Relaxed crystal structures

CuInCr4Se8 (F-43m), relaxed in r2SCAN:
{"group": "F-43m", "cell": {"a": 10.636}, "sites": [["Cu", "4a", 0, 0, 0], ["In", "4c", 0.25, 0.25, 0.25], ["Cr", "16e", 0.6294, 0.6294, 0.6294], ["Se", "16e", 0.3892, 0.3892, 0.3892], ["Se", "16e", 0.8667, 0.8667, 0.8667]]}

LiInCr4O8 (F-43m), relaxed in r2SCAN:
{"group": "F-43m", "cell": {"a": 8.417}, "sites": [["Li", "4a", 0, 0, 0], ["In", "4c", 0.25, 0.25, 0.25], ["Cr", "16e", 0.6286, 0.6286, 0.6286], ["O", "16e", 0.3897, 0.3897, 0.3897], ["O", "16e", 0.8624, 0.8624, 0.8624]]}

Li2Cr3OsO8 (R-3m), relaxed in r2SCAN:
{"group": "R-3m", "cell": {"a": 5.874, "c": 14.447}, "sites": [["Li", "6c", 0, 0, 0.1303], ["Os", "3b", 0, 0, 0.5], ["Cr", "9e", 0.5, 0, 0], ["O", "6c", 0, 0, 0.2642], ["O", "18h", 0.1818, -0.1818, 0.0808]]}

Mg2Cr3MoO8 (R-3m), relaxed in r2SCAN:
{"group": "R-3m", "cell": {"a": 5.989, "c": 14.469}, "sites": [["Mg", "6c", 0, 0, 0.1234], ["Mo", "3b", 0, 0, 0.5], ["Cr", "9e", 0.5, 0, 0], ["O", "6c", 0, 0, 0.2614], ["O", "18h", 0.1764, -0.1764, 0.075]]}

Cr3OsO6(OH)2 (C2/m), relaxed in r2SCAN:
{"group": "C2/m", "cell": {"a": 9.613, "b": 5.946, "c": 4.345, "beta": 88.57}, "sites": [["Os", "2a", 0, 0, 0], ["Cr", "2b", 0, 0.5, 0], ["Cr", "4f", 0.25, 0.25, 0.5], ["O", "4i", 0.1719, 0, 0.2562], ["O", "4i", 0.1752, 0.5, 0.2437], ["O", "8j", 0.0848, 0.2489, 0.7687], ["H", "4i", 0.2369, 0.5, 0.0508]]}

Cr3RuO6(OH)2 (C2/m), relaxed in r2SCAN:
{"group": "C2/m", "cell": {"a": 9.58, "b": 5.921, "c": 4.327, "beta": 88.24}, "sites": [["Ru", "2a", 0, 0, 0], ["Cr", "2b", 0, 0.5, 0], ["Cr", "4f", 0.25, 0.25, 0.5], ["O", "4i", 0.1734, 0, 0.2563], ["O", "4i", 0.1757, 0.5, 0.2421], ["O", "8j", 0.0846, 0.2497, 0.7673], ["H", "4i", 0.2385, 0.5, 0.0463]]}

Cr3OsO6(OH)2 (C2/m), relaxed in r2SCAN:
{"group": "C2/m", "cell": {"a": 9.602, "b": 5.953, "c": 6.406, "beta": 137.14}, "sites": [["Os", "2a", 0, 0, 0], ["Cr", "2b", 0, 0.5, 0], ["Cr", "4h", 0, 0.7429, 0.5], ["O", "4i", 0.2998, 0, 0.2589], ["O", "4i", 0.2979, 0.5, 0.2473], ["O", "8j", 0.0298, 0.2474, 0.2305], ["H", "4i", 0.2655, 0.5, 0.0587]]}
